Relaxed structures from a DFT study of CH2 adsorbed on α-cristobalite SiO2(101) with 4.9 single silanols per nm²

They can include metastable forms and reference structures, such as a clean host or a free molecule. Learned potentials proposed many of the starting structures, and made any amorphous part.

A slab (CH18O64Si32), relaxed in r2SCAN+rVV10 with the first 40 atoms held:
115
Lattice="12.8567 0 0 -2.0524 12.6918 0 0 0 25" pbc="T T F"
H 7.08 2.814 5
H 3.353 5.987 5
H -0.375 9.16 5
H 8.755 12.333 5
H 1.73 0.184 5.474
H 10.859 3.357 5.474
H 7.132 6.53 5.474
H 3.405 9.703 5.474
O 5.86 1.102 6.332
O 2.133 4.275 6.332
O 11.262 7.448 6.332
O 7.535 10.621 6.332
Si 6.589 2.542 6.355
Si 2.862 5.715 6.355
Si -0.866 8.888 6.355
Si 8.264 12.061 6.355
Si 2.254 0.294 6.843
O 9.267 0.518 6.773
Si 11.383 3.467 6.843
O 5.539 3.691 6.773
Si 7.656 6.64 6.843
O 1.812 6.864 6.773
Si 3.929 9.813 6.843
O 10.941 10.037 6.773
O 0 2.816 6.898
O 9.129 5.989 6.898
O 5.402 9.162 6.898
O 1.675 12.335 6.898
Si 5.232 0.017 7.345
O 2.383 1.84 7.29
Si 1.505 3.19 7.345
O 11.512 5.013 7.29
Si 10.634 6.363 7.345
O 7.785 8.186 7.29
Si 6.907 9.536 7.345
O 4.058 11.358 7.29
O 7.806 2.577 7.414
O 4.078 5.75 7.414
O 0.351 8.923 7.414
O 9.48 12.096 7.414
Si 1.646 8.065 7.846
Si 9.106 1.719 7.857
O 10.408 2.675 7.863
Si 5.378 4.892 7.855
O 6.679 5.849 7.863
O 2.955 9.013 7.867
Si 10.783 11.238 7.855
O -0.774 12.196 7.863
O 5.263 0.675 8.815
O 1.538 3.838 8.819
O 10.666 7.01 8.821
O 6.89 10.143 8.837
O 1.395 7.486 9.331
O 8.928 1.155 9.362
O 5.194 4.331 9.36
O 10.624 10.67 9.362
O 0.092 2.161 10.222
O 9.195 5.366 10.236
O 1.854 11.658 10.249
Si 4.622 0.419 10.268
Si 0.869 3.581 10.258
Si 10.002 6.769 10.265
Si 6.301 9.978 10.328
O 5.523 8.566 10.472
O 3.561 1.591 10.606
O -0.157 4.78 10.596
O 9.003 7.99 10.606
O 5.299 11.2 10.64
Si 1.93 7.654 10.845
Si 9.413 1.38 10.895
Si 5.668 4.524 10.898
Si -1.719 10.885 10.888
O 3.397 6.995 10.971
O 10.884 0.764 11.137
O 7.146 3.924 11.13
O -0.239 10.294 11.123
O 9.539 2.952 11.251
O 5.771 6.081 11.322
O 2.102 9.209 11.254
O -1.641 12.45 11.27
O 5.785 0.5 11.385
Si 12.432 1.134 11.372
O 2.029 3.599 11.386
Si 8.689 4.317 11.371
O 11.164 6.773 11.391
Si 4.886 7.435 11.447
O 7.553 10.069 11.35
Si 1.317 10.619 11.379
Si 3.343 2.727 11.744
Si -0.38 5.898 11.747
Si 8.814 9.14 11.73
O 4.623 3.712 11.832
O 0.901 6.885 11.833
Si 5.039 12.321 11.788
O 8.366 0.625 11.868
O 10.125 10.072 11.853
O -0.194 1.836 12.827
O 8.903 5.008 12.834
O 1.567 11.275 12.847
H 2.492 11.317 13.138
H 0.707 1.781 13.173
O 2.98 2.028 13.17
H 9.802 4.96 13.187
O -0.727 5.173 13.163
C 4.81 8.061 13.221
O 8.426 8.442 13.157
O 4.655 11.617 13.193
H -0.385 4.282 13.3
H 8.705 7.53 13.299
H 3.417 1.199 13.389
H 3.796 8.432 13.398
H 5.109 10.772 13.411
H 6.61 8.868 13.507
O 5.683 9.157 13.543
H 4.956 7.235 13.928

A slab (CH18O64Si32), relaxed in r2SCAN+rVV10 with the first 40 atoms held:
115
Lattice="12.8567 0 0 -2.0524 12.6918 0 0 0 25" pbc="T T F"
H 7.08 2.814 5
H 3.353 5.987 5
H -0.375 9.16 5
H 8.755 12.333 5
H 1.73 0.184 5.474
H 10.859 3.357 5.474
H 7.132 6.53 5.474
H 3.405 9.703 5.474
O 5.86 1.102 6.332
O 2.133 4.275 6.332
O 11.262 7.448 6.332
O 7.535 10.621 6.332
Si 6.589 2.542 6.355
Si 2.862 5.715 6.355
Si -0.866 8.888 6.355
Si 8.264 12.061 6.355
Si 2.254 0.294 6.843
O 9.267 0.518 6.773
Si 11.383 3.467 6.843
O 5.539 3.691 6.773
Si 7.656 6.64 6.843
O 1.812 6.864 6.773
Si 3.929 9.813 6.843
O 10.941 10.037 6.773
O 0 2.816 6.898
O 9.129 5.989 6.898
O 5.402 9.162 6.898
O 1.675 12.335 6.898
Si 5.232 0.017 7.345
O 2.383 1.84 7.29
Si 1.505 3.19 7.345
O 11.512 5.013 7.29
Si 10.634 6.363 7.345
O 7.785 8.186 7.29
Si 6.907 9.536 7.345
O 4.058 11.358 7.29
O 7.806 2.577 7.414
O 4.078 5.75 7.414
O 0.351 8.923 7.414
O 9.48 12.096 7.414
Si 1.643 8.067 7.834
Si 10.78 11.237 7.847
Si 9.108 1.722 7.852
O 10.411 2.675 7.863
Si 5.377 4.894 7.865
O 6.683 5.843 7.855
O 2.947 9.018 7.873
O -0.771 12.19 7.867
O 1.545 3.841 8.818
O 10.701 7.017 8.813
O 6.92 10.147 8.842
O 5.237 0.605 8.854
O 1.335 7.495 9.318
O 10.605 10.64 9.339
O 8.949 1.16 9.359
O 5.191 4.337 9.363
O 0.211 2.043 10.179
Si 0.9 3.504 10.25
O 9.202 5.338 10.152
Si 10.001 6.739 10.231
Si 4.677 0.375 10.345
Si 6.316 9.913 10.327
O 5.462 8.56 10.371
O 1.947 11.576 10.414
O -0.192 4.641 10.61
O 9.004 7.95 10.57
O 3.612 1.529 10.719
O 5.387 11.199 10.696
Si 1.921 7.422 10.802
Si 9.481 1.414 10.87
Si 5.646 4.652 10.901
O 3.376 6.802 10.902
Si -1.724 10.785 10.858
O -0.227 10.139 10.995
O 10.95 0.784 11.093
O 7.128 4.014 11.13
O 9.548 2.983 11.232
Si 12.514 1.055 11.345
Si 8.68 4.346 11.331
O 5.685 6.189 11.295
O 2.148 9.051 11.331
O -1.598 12.341 11.28
O 5.864 0.458 11.436
O 2.051 3.547 11.377
O 11.149 6.689 11.374
O 7.531 9.942 11.411
Si 1.266 10.522 11.42
Si 4.748 7.615 11.555
Si -0.433 5.775 11.74
Si 3.4 2.751 11.779
O 4.654 3.746 11.832
O 0.863 6.754 11.811
Si 8.818 9.032 11.761
O 10.129 9.993 11.833
Si 5.166 12.345 11.811
O 8.469 0.662 11.877
C 3.451 8.996 12.216
H 3.831 10.011 12.168
O -0.113 1.772 12.793
O 8.945 5.067 12.775
O 1.321 11.009 12.955
H 9.842 4.975 13.126
O 5.412 7.896 13.062
H 0.778 1.713 13.164
O -0.787 5.071 13.163
H 8.821 7.34 13.21
H 6.25 7.455 13.231
O 8.591 8.277 13.176
H 3.063 8.8 13.216
O 3.036 2.145 13.25
H -0.451 4.178 13.304
H 2.174 11.234 13.34
O 4.858 11.728 13.287
H 5.491 11.109 13.662
H 3.745 1.797 13.793

A slab (CH18O64Si32), relaxed in r2SCAN+rVV10 with the first 40 atoms held:
115
Lattice="12.8567 0 0 -2.0524 12.6918 0 0 0 25" pbc="T T F"
H 7.08 2.814 5
H 3.353 5.987 5
H -0.375 9.16 5
H 8.755 12.333 5
H 1.73 0.184 5.474
H 10.859 3.357 5.474
H 7.132 6.53 5.474
H 3.405 9.703 5.474
O 5.86 1.102 6.332
O 2.133 4.275 6.332
O 11.262 7.448 6.332
O 7.535 10.621 6.332
Si 6.589 2.542 6.355
Si 2.862 5.715 6.355
Si -0.866 8.888 6.355
Si 8.264 12.061 6.355
Si 2.254 0.294 6.843
O 9.267 0.518 6.773
Si 11.383 3.467 6.843
O 5.539 3.691 6.773
Si 7.656 6.64 6.843
O 1.812 6.864 6.773
Si 3.929 9.813 6.843
O 10.941 10.037 6.773
O 0 2.816 6.898
O 9.129 5.989 6.898
O 5.402 9.162 6.898
O 1.675 12.335 6.898
Si 5.232 0.017 7.345
O 2.383 1.84 7.29
Si 1.505 3.19 7.345
O 11.512 5.013 7.29
Si 10.634 6.363 7.345
O 7.785 8.186 7.29
Si 6.907 9.536 7.345
O 4.058 11.358 7.29
O 7.806 2.577 7.414
O 4.078 5.75 7.414
O 0.351 8.923 7.414
O 9.48 12.096 7.414
Si 1.646 8.064 7.849
Si 9.106 1.719 7.855
O 10.408 2.674 7.863
Si 5.377 4.893 7.854
O 6.68 5.847 7.865
O 2.954 9.014 7.866
Si 10.782 11.239 7.852
O -0.774 12.195 7.862
O 5.259 0.653 8.827
O 1.539 3.836 8.82
O 10.651 7.005 8.823
O 6.937 10.146 8.839
O 1.4 7.489 9.337
O 8.917 1.157 9.359
O 5.176 4.333 9.358
O 10.607 10.672 9.353
O 0.076 2.16 10.21
O 9.194 5.344 10.237
O 1.79 11.646 10.239
Si 4.6 0.386 10.269
Si 0.86 3.575 10.254
Si 9.985 6.76 10.268
O 5.469 8.518 10.292
Si 6.291 9.916 10.296
O 3.565 1.579 10.611
O -0.163 4.775 10.59
O 8.975 7.967 10.616
O 5.287 11.143 10.609
Si 9.394 1.369 10.894
Si 5.644 4.52 10.898
Si 1.906 7.66 10.862
Si 11.082 10.887 10.888
O 3.374 7.01 11.013
O 10.867 0.762 11.134
O 7.122 3.922 11.125
O -0.302 10.275 11.136
O 9.502 2.934 11.279
O 5.738 6.077 11.325
O 2.054 9.217 11.271
O -1.657 12.454 11.265
O 5.759 0.417 11.397
Si 12.416 1.137 11.364
O 2.018 3.581 11.385
Si 8.665 4.311 11.375
O 11.152 6.761 11.387
Si 4.889 7.452 11.358
O 7.442 9.918 11.428
Si 1.251 10.615 11.378
Si 3.332 2.711 11.747
Si -0.396 5.885 11.748
O 8.347 0.582 11.845
O 4.604 3.706 11.836
O 0.881 6.877 11.839
Si 8.788 9.081 11.787
O 10.025 10.12 11.831
Si 5.038 12.261 11.754
O -0.215 1.851 12.815
O 8.846 5.013 12.836
O 5.016 8.171 12.81
O 1.493 11.299 12.839
H 0.685 1.796 13.166
O 2.975 2 13.168
H 9.746 5.031 13.188
O -0.736 5.145 13.156
O 8.655 8.377 13.234
H 2.403 11.269 13.164
O 4.697 11.53 13.17
H 3.345 1.126 13.333
H -0.443 4.232 13.257
H 8.505 7.427 13.254
H 5.133 10.686 13.333
C 4.698 7.474 14.018
H 5.263 6.54 14.087
H 3.628 7.254 14.067
H 4.971 8.114 14.855

A slab (CH18O64Si32), relaxed in r2SCAN+rVV10 with the first 40 atoms held:
115
Lattice="12.8567 0 0 -2.0524 12.6918 0 0 0 25" pbc="T T F"
H 7.08 2.814 5
H 3.353 5.987 5
H -0.375 9.16 5
H 8.755 12.333 5
H 1.73 0.184 5.474
H 10.859 3.357 5.474
H 7.132 6.53 5.474
H 3.405 9.703 5.474
O 5.86 1.102 6.332
O 2.133 4.275 6.332
O 11.262 7.448 6.332
O 7.535 10.621 6.332
Si 6.589 2.542 6.355
Si 2.862 5.715 6.355
Si -0.866 8.888 6.355
Si 8.264 12.061 6.355
Si 2.254 0.294 6.843
O 9.267 0.518 6.773
Si 11.383 3.467 6.843
O 5.539 3.691 6.773
Si 7.656 6.64 6.843
O 1.812 6.864 6.773
Si 3.929 9.813 6.843
O 10.941 10.037 6.773
O 0 2.816 6.898
O 9.129 5.989 6.898
O 5.402 9.162 6.898
O 1.675 12.335 6.898
Si 5.232 0.017 7.345
O 2.383 1.84 7.29
Si 1.505 3.19 7.345
O 11.512 5.013 7.29
Si 10.634 6.363 7.345
O 7.785 8.186 7.29
Si 6.907 9.536 7.345
O 4.058 11.358 7.29
O 7.806 2.577 7.414
O 4.078 5.75 7.414
O 0.351 8.923 7.414
O 9.48 12.096 7.414
Si 5.38 4.894 7.846
Si 9.103 1.718 7.853
O 10.408 2.671 7.864
O 6.68 5.851 7.862
Si 1.65 8.064 7.855
O 2.952 9.021 7.864
Si 10.778 11.238 7.853
O -0.773 12.189 7.865
O 5.228 0.654 8.831
O 1.544 3.805 8.836
O 10.664 7.004 8.823
O 6.936 10.182 8.82
O 8.88 1.15 9.348
O 5.206 4.317 9.342
O 1.463 7.492 9.356
O 10.569 10.668 9.351
O 0.068 2.13 10.226
O 9.234 5.313 10.229
O 5.451 8.529 10.214
Si 4.579 0.408 10.284
Si 0.866 3.538 10.274
Si 10.004 6.738 10.266
Si 6.257 9.932 10.256
O 1.753 11.673 10.264
O -0.149 4.756 10.591
O 8.973 7.933 10.609
O 5.248 11.143 10.594
O 3.562 1.6 10.67
Si 9.38 1.335 10.878
Si 5.691 4.555 10.867
Si 1.934 7.679 10.896
Si 11.041 10.86 10.888
O 10.847 0.701 11.063
O 7.153 3.93 11.13
O 3.414 7.087 11.136
O -0.34 10.243 11.104
O 5.816 6.124 11.225
O 9.516 2.896 11.275
O 2.034 9.245 11.291
O -1.693 12.415 11.298
O 5.752 0.427 11.397
Si 12.377 1.107 11.372
O 2.002 3.541 11.429
Si 8.704 4.286 11.374
O 11.168 6.752 11.39
Si 4.959 7.484 11.358
O 7.413 9.925 11.387
Si 1.199 10.62 11.368
Si -0.377 5.87 11.744
Si 8.732 9.06 11.748
O 8.34 0.556 11.843
Si 3.381 2.763 11.8
O 4.623 3.804 11.814
O 0.894 6.87 11.836
O 10.002 10.057 11.834
Si 5.017 12.252 11.752
O 12.547 1.81 12.822
O 8.928 4.982 12.832
O 5.191 8.167 12.82
O 1.359 11.304 12.849
H 0.548 1.577 13.25
H -0.429 4.211 13.245
H 9.83 4.932 13.18
O -0.718 5.128 13.153
H 6.097 8.127 13.156
O 8.373 8.341 13.165
H 2.258 11.328 13.205
O 4.659 11.523 13.163
H 2.465 0.231 13.348
H 8.741 7.465 13.324
H 5.025 10.646 13.319
C 3.253 2.038 13.514
O 2.161 1.104 13.648
H 4.198 1.564 13.807
H 3.079 2.836 14.241

A slab (CH18O64Si32), relaxed in r2SCAN+rVV10 with the first 40 atoms held:
115
Lattice="12.8567 0 0 -2.0524 12.6918 0 0 0 25" pbc="T T F"
H 7.08 2.814 5
H 3.353 5.987 5
H -0.375 9.16 5
H 8.755 12.333 5
H 1.73 0.184 5.474
H 10.859 3.357 5.474
H 7.132 6.53 5.474
H 3.405 9.703 5.474
O 5.86 1.102 6.332
O 2.133 4.275 6.332
O 11.262 7.448 6.332
O 7.535 10.621 6.332
Si 6.589 2.542 6.355
Si 2.862 5.715 6.355
Si -0.866 8.888 6.355
Si 8.264 12.061 6.355
Si 2.254 0.294 6.843
O 9.267 0.518 6.773
Si 11.383 3.467 6.843
O 5.539 3.691 6.773
Si 7.656 6.64 6.843
O 1.812 6.864 6.773
Si 3.929 9.813 6.843
O 10.941 10.037 6.773
O 0 2.816 6.898
O 9.129 5.989 6.898
O 5.402 9.162 6.898
O 1.675 12.335 6.898
Si 5.232 0.017 7.345
O 2.383 1.84 7.29
Si 1.505 3.19 7.345
O 11.512 5.013 7.29
Si 10.634 6.363 7.345
O 7.785 8.186 7.29
Si 6.907 9.536 7.345
O 4.058 11.358 7.29
O 7.806 2.577 7.414
O 4.078 5.75 7.414
O 0.351 8.923 7.414
O 9.48 12.096 7.414
Si 1.645 8.064 7.848
Si 9.106 1.719 7.855
O 10.408 2.674 7.863
Si 5.377 4.893 7.854
O 6.68 5.847 7.865
O 2.954 9.013 7.866
Si 10.782 11.239 7.852
O -0.774 12.195 7.862
O 5.259 0.653 8.827
O 1.539 3.836 8.82
O 10.65 7.005 8.823
O 6.938 10.146 8.839
O 1.398 7.489 9.337
O 8.917 1.157 9.358
O 5.176 4.334 9.359
O 10.607 10.672 9.353
O 0.075 2.159 10.209
O 9.195 5.343 10.238
O 1.79 11.645 10.239
Si 4.599 0.385 10.269
Si 0.86 3.575 10.254
Si 9.985 6.759 10.268
O 5.471 8.515 10.291
Si 6.291 9.915 10.296
O 3.565 1.578 10.611
O -0.163 4.774 10.59
O 8.975 7.967 10.616
O 5.286 11.141 10.609
Si 9.393 1.368 10.894
Si 5.643 4.52 10.899
Si 1.905 7.66 10.861
Si 11.082 10.887 10.888
O 3.373 7.009 11.01
O 10.867 0.762 11.134
O 7.122 3.923 11.125
O -0.302 10.275 11.137
O 9.501 2.933 11.28
O 5.736 6.077 11.328
O 2.054 9.216 11.272
O -1.656 12.455 11.264
O 5.759 0.416 11.397
Si 12.415 1.137 11.364
O 2.017 3.581 11.385
Si 8.664 4.311 11.376
O 11.153 6.761 11.387
Si 4.888 7.452 11.357
O 7.442 9.918 11.428
Si 1.251 10.615 11.378
Si 3.331 2.71 11.747
Si -0.396 5.885 11.748
O 8.347 0.58 11.845
O 4.604 3.705 11.836
O 0.881 6.876 11.839
Si 8.788 9.081 11.787
O 10.025 10.121 11.831
Si 5.038 12.259 11.754
O -0.215 1.851 12.814
O 8.846 5.012 12.837
O 5.01 8.175 12.808
O 1.493 11.298 12.839
H 0.684 1.797 13.166
O 2.975 1.999 13.169
H 9.746 5.032 13.188
O -0.735 5.145 13.157
O 8.658 8.378 13.235
H 2.404 11.27 13.163
O 4.696 11.529 13.17
H 3.344 1.125 13.333
H -0.444 4.231 13.257
H 8.499 7.429 13.257
H 5.131 10.684 13.332
C 4.652 7.494 14.014
H 5.146 6.521 14.072
H 3.57 7.353 14.07
H 4.98 8.105 14.853

A slab (CH18O64Si32), relaxed in r2SCAN+rVV10 with the first 40 atoms held:
115
Lattice="12.8567 0 0 -2.0524 12.6918 0 0 0 25" pbc="T T F"
H 7.08 2.814 5
H 3.353 5.987 5
H -0.375 9.16 5
H 8.755 12.333 5
H 1.73 0.184 5.474
H 10.859 3.357 5.474
H 7.132 6.53 5.474
H 3.405 9.703 5.474
O 5.86 1.102 6.332
O 2.133 4.275 6.332
O 11.262 7.448 6.332
O 7.535 10.621 6.332
Si 6.589 2.542 6.355
Si 2.862 5.715 6.355
Si -0.866 8.888 6.355
Si 8.264 12.061 6.355
Si 2.254 0.294 6.843
O 9.267 0.518 6.773
Si 11.383 3.467 6.843
O 5.539 3.691 6.773
Si 7.656 6.64 6.843
O 1.812 6.864 6.773
Si 3.929 9.813 6.843
O 10.941 10.037 6.773
O 0 2.816 6.898
O 9.129 5.989 6.898
O 5.402 9.162 6.898
O 1.675 12.335 6.898
Si 5.232 0.017 7.345
O 2.383 1.84 7.29
Si 1.505 3.19 7.345
O 11.512 5.013 7.29
Si 10.634 6.363 7.345
O 7.785 8.186 7.29
Si 6.907 9.536 7.345
O 4.058 11.358 7.29
O 7.806 2.577 7.414
O 4.078 5.75 7.414
O 0.351 8.923 7.414
O 9.48 12.096 7.414
Si 5.373 4.892 7.846
Si 9.105 1.719 7.855
O 10.407 2.676 7.864
O 6.682 5.84 7.868
Si 1.654 8.065 7.855
O 2.954 9.022 7.863
Si 10.78 11.238 7.856
O -0.774 12.193 7.862
O 5.266 0.666 8.819
O 1.536 3.836 8.821
O 10.617 6.969 8.837
O 6.939 10.195 8.815
O 5.123 4.314 9.332
O 8.92 1.156 9.359
O 1.493 7.499 9.362
O 10.6 10.676 9.362
O 0.067 2.192 10.237
O 5.584 8.481 10.244
O 1.767 11.679 10.217
Si 4.597 0.406 10.257
Si 0.873 3.595 10.265
Si 10.03 6.804 10.328
Si 6.298 9.936 10.266
O 9.255 5.39 10.474
O 3.57 1.605 10.595
O -0.126 4.816 10.607
O 9.025 8.024 10.641
O 5.234 11.105 10.604
Si 5.657 4.481 10.847
Si 9.394 1.347 10.897
Si 2.007 7.713 10.887
Si 11.086 10.898 10.895
O 7.125 3.825 10.974
O 10.873 0.747 11.127
O 3.488 7.123 11.119
O -0.299 10.282 11.132
O 9.496 2.904 11.322
O 5.827 6.036 11.258
O 11.283 6.898 11.348
O 2.086 9.278 11.271
O -1.643 12.47 11.255
O 5.757 0.423 11.384
Si 12.414 1.143 11.371
O 2.036 3.599 11.391
Si 8.616 4.26 11.449
Si 5.044 7.447 11.377
O 7.46 10.015 11.384
Si 1.249 10.653 11.369
Si 3.348 2.722 11.747
Si -0.314 5.967 11.73
Si 5.017 12.241 11.743
O 8.35 0.533 11.831
O 4.628 3.71 11.833
Si 8.767 9.146 11.789
O 0.996 6.899 11.853
O 10.041 10.142 11.868
O -0.233 1.835 12.834
O 5.29 8.109 12.843
O 1.476 11.361 12.822
H 6.213 8.145 13.139
H 0.663 1.783 13.193
O 3.004 1.994 13.162
C 8.542 4.888 13.223
O -0.703 5.271 13.158
O 8.385 8.442 13.194
H 2.376 11.304 13.172
O 4.653 11.539 13.167
H 3.334 1.097 13.288
H -0.431 4.356 13.298
H 7.529 5.258 13.402
H 8.841 7.597 13.412
H 5.079 10.702 13.377
H 10.343 5.697 13.505
O 9.415 5.985 13.542
H 8.69 4.062 13.931

A slab (CH18O64Si32, net moment 2 μB), relaxed in r2SCAN+rVV10 with the first 40 atoms held:
115
Lattice="12.8567 0 0 -2.0524 12.6918 0 0 0 25" pbc="T T F"
H 7.08 2.814 5
H 3.353 5.987 5
H -0.375 9.16 5
H 8.755 12.333 5
H 1.73 0.184 5.474
H 10.859 3.357 5.474
H 7.132 6.53 5.474
H 3.405 9.703 5.474
O 5.86 1.102 6.332
O 2.133 4.275 6.332
O 11.262 7.448 6.332
O 7.535 10.621 6.332
Si 6.589 2.542 6.355
Si 2.862 5.715 6.355
Si -0.866 8.888 6.355
Si 8.264 12.061 6.355
Si 2.254 0.294 6.843
O 9.267 0.518 6.773
Si 11.383 3.467 6.843
O 5.539 3.691 6.773
Si 7.656 6.64 6.843
O 1.812 6.864 6.773
Si 3.929 9.813 6.843
O 10.941 10.037 6.773
O 0 2.816 6.898
O 9.129 5.989 6.898
O 5.402 9.162 6.898
O 1.675 12.335 6.898
Si 5.232 0.017 7.345
O 2.383 1.84 7.29
Si 1.505 3.19 7.345
O 11.512 5.013 7.29
Si 10.634 6.363 7.345
O 7.785 8.186 7.29
Si 6.907 9.536 7.345
O 4.058 11.358 7.29
O 7.806 2.577 7.414
O 4.078 5.75 7.414
O 0.351 8.923 7.414
O 9.48 12.096 7.414
Si 9.108 1.721 7.849
Si 10.776 11.238 7.85
O 10.408 2.678 7.862
Si 5.378 4.89 7.852
O 6.678 5.848 7.863
Si 1.651 8.065 7.855
O 2.953 9.021 7.864
O -0.774 12.189 7.865
O 5.259 0.637 8.834
O 1.531 3.834 8.823
O 10.663 7.014 8.819
O 6.91 10.169 8.831
O 8.938 1.149 9.348
O 5.192 4.298 9.343
O 10.539 10.665 9.34
O 1.465 7.499 9.358
O 0.099 2.16 10.244
O 9.176 5.367 10.215
Si 4.588 0.414 10.281
Si 0.868 3.586 10.267
Si 9.978 6.773 10.253
O 5.444 8.556 10.294
Si 6.248 9.963 10.285
O 1.713 11.71 10.269
O 3.588 1.644 10.59
O -0.159 4.788 10.601
O 8.967 7.985 10.585
O 5.265 11.195 10.624
Si 9.419 1.389 10.876
Si 5.667 4.528 10.875
Si 1.925 7.707 10.899
Si 11.05 10.856 10.864
O -0.342 10.21 11.029
O 10.882 0.768 11.145
O 7.14 3.922 11.133
O 9.543 2.961 11.228
O 5.782 6.102 11.207
O 3.393 7.097 11.161
O 2.031 9.271 11.291
O -1.663 12.417 11.253
O 5.737 0.429 11.419
Si 12.437 1.117 11.379
O 2.027 3.617 11.397
Si 8.684 4.32 11.357
O 11.132 6.772 11.387
Si 4.944 7.468 11.393
O 7.422 9.971 11.402
Si 1.179 10.641 11.366
Si 3.352 2.755 11.747
Si -0.4 5.914 11.742
Si 8.736 9.094 11.744
O 8.353 0.642 11.828
O 4.617 3.759 11.837
O 0.865 6.918 11.838
O 10.012 10.083 11.84
Si 5.041 12.319 11.777
O -0.178 1.789 12.844
O 8.913 5.009 12.818
O 1.328 11.355 12.818
O 5.168 8.06 12.89
H 0.731 1.751 13.172
O 3.006 2.02 13.158
H 9.816 4.958 13.161
O -0.749 5.196 13.163
H 6.085 8.105 13.194
O 8.387 8.355 13.154
O 4.793 11.657 13.235
H 3.424 1.168 13.329
H -0.361 4.331 13.333
H 8.739 7.468 13.29
H 1.718 10.813 13.523
H 5.518 11.178 13.641
H 3.353 8.968 14.111
C 2.427 9.149 14.639
H 1.519 8.591 14.806
